Relaxed structures: P21/m MoTe2(001) on F-43m InAs(110)

6 cells of MoTe2(001) on 5 of InAs(110), with [010] along [1-11]; the film is strained by +0.5% and −1.9% in the plane and +1.4% along its normal. The learned potential PET-MAD placed the film on the substrate, for up to three pairs of terminations. DFT then relaxed up to 6 Å on each side of the interface, with the rest of the substrate held and the rest of the film rigid, and the same atoms of each slab alone.

The strained slab of P21/m MoTe2(001) alone (24 Mo and 48 Te atoms), relaxed in r2SCAN+rVV10:
72
Lattice="-8.6093 6.0877 0 -4.3047 -12.1754 0 0 0 25.6" pbc="T T F"
Te -3.925 -9.952 7.064
Te -6.796 -7.923 7.065
Te -9.666 -5.895 7.066
Te -3.21 -2.851 7.066
Te -6.078 -0.822 7.065
Te -8.949 1.208 7.065
Te -3.545 -6.368 7.647
Te -6.415 -4.339 7.646
Te -9.284 -2.31 7.646
Te -2.826 0.734 7.647
Te -5.697 2.763 7.647
Te -8.568 4.793 7.647
Mo -5.719 -9.443 9.016
Mo -8.589 -7.415 9.016
Mo -11.46 -5.384 9.016
Mo -2.133 -4.371 9.016
Mo -5.004 -2.342 9.017
Mo -7.872 -0.312 9.015
Mo -5.863 -6.605 9.231
Mo -8.733 -4.576 9.231
Mo -11.6 -2.547 9.231
Mo -2.277 -1.533 9.232
Mo -5.142 0.494 9.231
Mo -8.017 2.527 9.231
Te -4.45 -4.609 10.586
Te -7.321 -2.579 10.586
Te -10.189 -0.55 10.586
Te -0.864 0.465 10.585
Te -3.732 2.493 10.585
Te -6.603 4.523 10.585
Te -4.784 -8.124 11.185
Te -7.655 -6.095 11.185
Te -10.525 -4.066 11.186
Te -1.199 -3.052 11.186
Te -4.069 -1.024 11.187
Te -6.938 1.007 11.184
Te -6.402 -10.406 14.249
Te -9.272 -8.376 14.249
Te -12.142 -6.347 14.249
Te -2.815 -5.333 14.249
Te -5.685 -3.303 14.249
Te -8.555 -1.274 14.249
Te -3.18 -8.903 14.832
Te -6.05 -6.873 14.832
Te -8.92 -4.844 14.832
Te -2.463 -1.8 14.832
Te -5.333 0.229 14.832
Te -8.202 2.258 14.832
Mo -4.593 -10.896 16.204
Mo -7.462 -8.866 16.204
Mo -10.332 -6.837 16.204
Mo -3.875 -3.793 16.204
Mo -6.745 -1.764 16.204
Mo -9.615 0.265 16.204
Mo -3.735 -6.645 16.411
Mo -6.604 -4.616 16.411
Mo -9.474 -2.587 16.411
Mo -3.017 0.457 16.411
Mo -5.887 2.486 16.411
Mo -8.757 4.516 16.411
Te -5.148 -8.644 17.813
Te -8.018 -6.615 17.813
Te -10.888 -4.585 17.813
Te -1.561 -3.571 17.813
Te -4.431 -1.541 17.813
Te -7.3 0.488 17.813
Te -4.799 -5.109 18.367
Te -7.669 -3.08 18.367
Te -10.539 -1.051 18.367
Te -1.212 -0.036 18.367
Te -4.082 1.993 18.367
Te -6.952 4.022 18.367

The interface (55 As, 55 In, 24 Mo and 48 Te atoms), relaxed in r2SCAN+rVV10:
182
Lattice="-8.6093 6.0877 0 -4.3047 -12.1754 0 0 0 50.4" pbc="T T F"
As -6.452 -10.453 7.213
As -10.756 -4.366 7.213
As -6.452 -4.366 7.213
As -2.147 -4.366 7.213
As -6.452 1.722 7.213
In -4.302 -11.742 7.945
In -8.607 -5.654 7.945
In -4.302 -5.654 7.945
In -8.607 0.433 7.945
In -4.302 0.433 7.945
In -6.447 -9.142 9.524
In -10.752 -3.054 9.524
In -6.447 -3.054 9.524
In -2.143 -3.054 9.524
In -6.447 3.034 9.524
As -8.6 -7.621 9.646
As -4.296 -7.621 9.646
As -8.6 -1.533 9.646
As -4.296 -1.533 9.646
As -8.6 4.554 9.646
As -6.453 -10.622 11.739
As -10.758 -4.535 11.739
As -6.453 -4.535 11.739
As -2.148 -4.535 11.739
As -6.453 1.553 11.739
In -4.301 -12.154 11.799
In -8.606 -6.067 11.799
In -4.301 -6.067 11.799
In -8.606 0.021 11.799
In -4.301 0.021 11.799
In -6.457 -9.132 13.916
As -8.609 -7.61 13.916
As -4.305 -7.61 13.916
In -10.762 -3.044 13.916
In -6.457 -3.044 13.916
In -2.152 -3.044 13.916
As -8.609 -1.522 13.916
As -4.305 -1.522 13.916
In -6.457 3.044 13.916
As -8.609 4.566 13.916
In -8.609 -6.088 16.068
In -4.305 -6.088 16.068
As -10.762 -4.566 16.068
As -6.457 -4.566 16.068
As -2.152 -4.566 16.068
In -8.609 0 16.068
In -4.305 0 16.068
In 0 0 16.068
As -6.457 1.522 16.068
As -2.152 1.522 16.068
In -6.457 -9.132 18.221
As -8.609 -7.61 18.221
As -4.305 -7.61 18.221
In -10.762 -3.044 18.221
In -6.457 -3.044 18.221
In -2.152 -3.044 18.221
As -8.609 -1.522 18.221
As -4.305 -1.522 18.221
In -6.457 3.044 18.221
As -8.609 4.566 18.221
In -8.609 -6.088 20.373
In -4.305 -6.088 20.373
As -10.762 -4.566 20.373
As -6.457 -4.566 20.373
As -2.152 -4.566 20.373
In -8.609 0 20.373
In -4.305 0 20.373
In 0 0 20.373
As -6.457 1.522 20.373
As -2.152 1.522 20.373
In -6.457 -9.132 22.525
As -8.609 -7.61 22.525
As -4.305 -7.61 22.525
In -10.762 -3.044 22.525
In -6.457 -3.044 22.525
In -2.152 -3.044 22.525
As -8.609 -1.522 22.525
As -4.305 -1.522 22.525
In -6.457 3.044 22.525
As -8.609 4.566 22.525
In -8.602 -6.065 24.645
In -8.614 0.02 24.649
In -4.309 -12.159 24.652
As -6.459 -10.633 24.689
In -4.307 -6.067 24.652
As -10.763 -4.545 24.688
As -6.455 -4.529 24.702
As -2.155 -4.536 24.703
In -4.304 0.007 24.662
As -6.458 1.542 24.688
As -8.598 -7.655 26.767
As -4.316 -7.609 26.808
As -8.609 -1.537 26.794
As -4.294 -1.533 26.826
As -8.628 4.572 26.812
In -6.441 -9.178 26.913
In -6.453 -3.059 26.926
In -2.146 -3.077 26.934
In -10.776 -3.048 26.885
In -6.481 3.044 26.88
In -8.589 -5.697 28.467
In -8.604 0.398 28.532
In -4.289 0.438 28.539
In -4.313 -11.759 28.568
In -4.316 -5.668 28.555
As -10.736 -4.389 29.156
As -6.476 -4.367 29.236
As -2.147 -4.392 29.243
As -6.456 1.745 29.178
As -6.45 -10.427 29.261
Te -3.321 -8.947 32.208
Te -6.16 -6.956 32.227
Te -9.019 -4.919 32.223
Te -2.581 -1.856 32.222
Te -5.429 0.131 32.233
Te -8.342 2.205 32.206
Te -9.364 -8.427 32.794
Te -12.256 -6.397 32.769
Te -2.928 -5.385 32.812
Te -5.763 -3.351 32.837
Te -8.66 -1.323 32.77
Te -6.499 -10.458 32.855
Mo -10.838 -4.391 34.138
Mo -7.255 0.685 34.143
Mo -5.089 -8.462 34.194
Mo -7.951 -6.432 34.177
Mo -1.51 -3.386 34.171
Mo -4.351 -1.365 34.2
Mo -5.23 -5.629 34.401
Mo -8.094 -3.59 34.378
Mo -10.979 -1.559 34.38
Mo -1.638 -0.553 34.399
Mo -4.514 1.477 34.393
Mo -7.392 3.519 34.366
Te -4.521 -10.728 35.744
Te -10.283 -6.659 35.721
Te -6.698 -1.585 35.732
Te -9.554 0.435 35.73
Te -7.413 -8.695 35.75
Te -3.813 -3.627 35.757
Te -7.031 -5.106 36.346
Te -9.9 -3.093 36.321
Te -6.323 1.989 36.324
Te -9.17 4.012 36.34
Te -4.147 -7.143 36.354
Te -3.432 -0.03 36.361
Te -5.935 -9.656 39.382
Te -8.805 -7.627 39.382
Te -11.675 -5.598 39.382
Te -2.348 -4.583 39.382
Te -5.218 -2.554 39.382
Te -8.087 -0.525 39.382
Te -5.588 -6.126 39.966
Te -8.458 -4.097 39.966
Te -11.328 -2.068 39.966
Te -2.001 -1.053 39.966
Te -4.871 0.976 39.966
Te -7.741 3.006 39.966
Mo -4.131 -10.149 41.339
Mo -7.001 -8.119 41.339
Mo -9.871 -6.09 41.339
Mo -3.414 -3.046 41.339
Mo -6.284 -1.017 41.339
Mo -9.153 1.012 41.339
Mo -3.277 -5.896 41.548
Mo -6.147 -3.866 41.548
Mo -9.017 -1.837 41.548
Mo -2.56 1.207 41.548
Mo -5.429 3.236 41.548
Mo -8.299 5.265 41.548
Te -4.686 -7.886 42.946
Te -7.556 -5.857 42.946
Te -10.425 -3.828 42.946
Te -1.099 -2.813 42.946
Te -3.968 -0.784 42.946
Te -6.838 1.245 42.946
Te -5.058 -11.456 43.505
Te -7.927 -9.426 43.505
Te -10.797 -7.397 43.505
Te -4.34 -4.353 43.505
Te -7.21 -2.324 43.505
Te -10.08 -0.295 43.505

The strained slab of P21/m MoTe2(001) alone (24 Mo and 48 Te atoms), relaxed in r2SCAN+rVV10:
72
Lattice="-8.6093 6.0877 0 -4.3047 -12.1754 0 0 0 25.6" pbc="T T F"
Te -3.322 -8.986 7.154
Te -6.192 -6.956 7.154
Te -9.062 -4.927 7.154
Te -2.605 -1.883 7.154
Te -5.475 0.146 7.154
Te -8.344 2.175 7.154
Te -6.529 -10.477 7.729
Te -9.399 -8.448 7.729
Te -12.269 -6.419 7.729
Te -2.942 -5.404 7.729
Te -5.812 -3.375 7.729
Te -8.682 -1.346 7.729
Mo -5.117 -8.478 9.103
Mo -7.986 -6.449 9.103
Mo -10.856 -4.42 9.103
Mo -1.53 -3.405 9.103
Mo -4.399 -1.376 9.103
Mo -7.269 0.653 9.103
Mo -5.258 -5.637 9.319
Mo -8.128 -3.608 9.319
Mo -10.998 -1.578 9.319
Mo -1.671 -0.564 9.319
Mo -4.54 1.465 9.319
Mo -7.41 3.495 9.319
Te -4.562 -10.74 10.675
Te -7.432 -8.711 10.675
Te -10.302 -6.682 10.675
Te -3.845 -3.638 10.675
Te -6.715 -1.609 10.675
Te -9.585 0.421 10.675
Te -4.188 -7.166 11.272
Te -7.058 -5.137 11.272
Te -9.928 -3.108 11.272
Te -3.471 -0.064 11.272
Te -6.34 1.965 11.272
Te -9.21 3.994 11.272
Te -6.173 -9.971 14.248
Te -9.042 -7.942 14.248
Te -11.912 -5.913 14.248
Te -2.585 -4.898 14.248
Te -5.455 -2.869 14.248
Te -8.325 -0.84 14.248
Te -5.826 -6.441 14.831
Te -8.696 -4.412 14.831
Te -11.566 -2.383 14.831
Te -2.239 -1.368 14.831
Te -5.109 0.661 14.831
Te -7.978 2.691 14.831
Mo -4.369 -10.464 16.205
Mo -7.239 -8.434 16.205
Mo -10.108 -6.405 16.205
Mo -3.651 -3.361 16.205
Mo -6.521 -1.332 16.205
Mo -9.391 0.697 16.205
Mo -3.515 -6.211 16.413
Mo -6.385 -4.181 16.413
Mo -9.254 -2.152 16.413
Mo -2.797 0.892 16.413
Mo -5.667 2.921 16.413
Mo -8.537 4.95 16.413
Te -4.923 -8.201 17.812
Te -7.793 -6.172 17.812
Te -10.663 -4.143 17.812
Te -1.336 -3.128 17.812
Te -4.206 -1.099 17.812
Te -7.076 0.93 17.812
Te -4.578 -4.668 18.37
Te -7.448 -2.639 18.37
Te -10.317 -0.61 18.37
Te -0.991 0.405 18.37
Te -3.86 2.434 18.37
Te -6.73 4.463 18.37
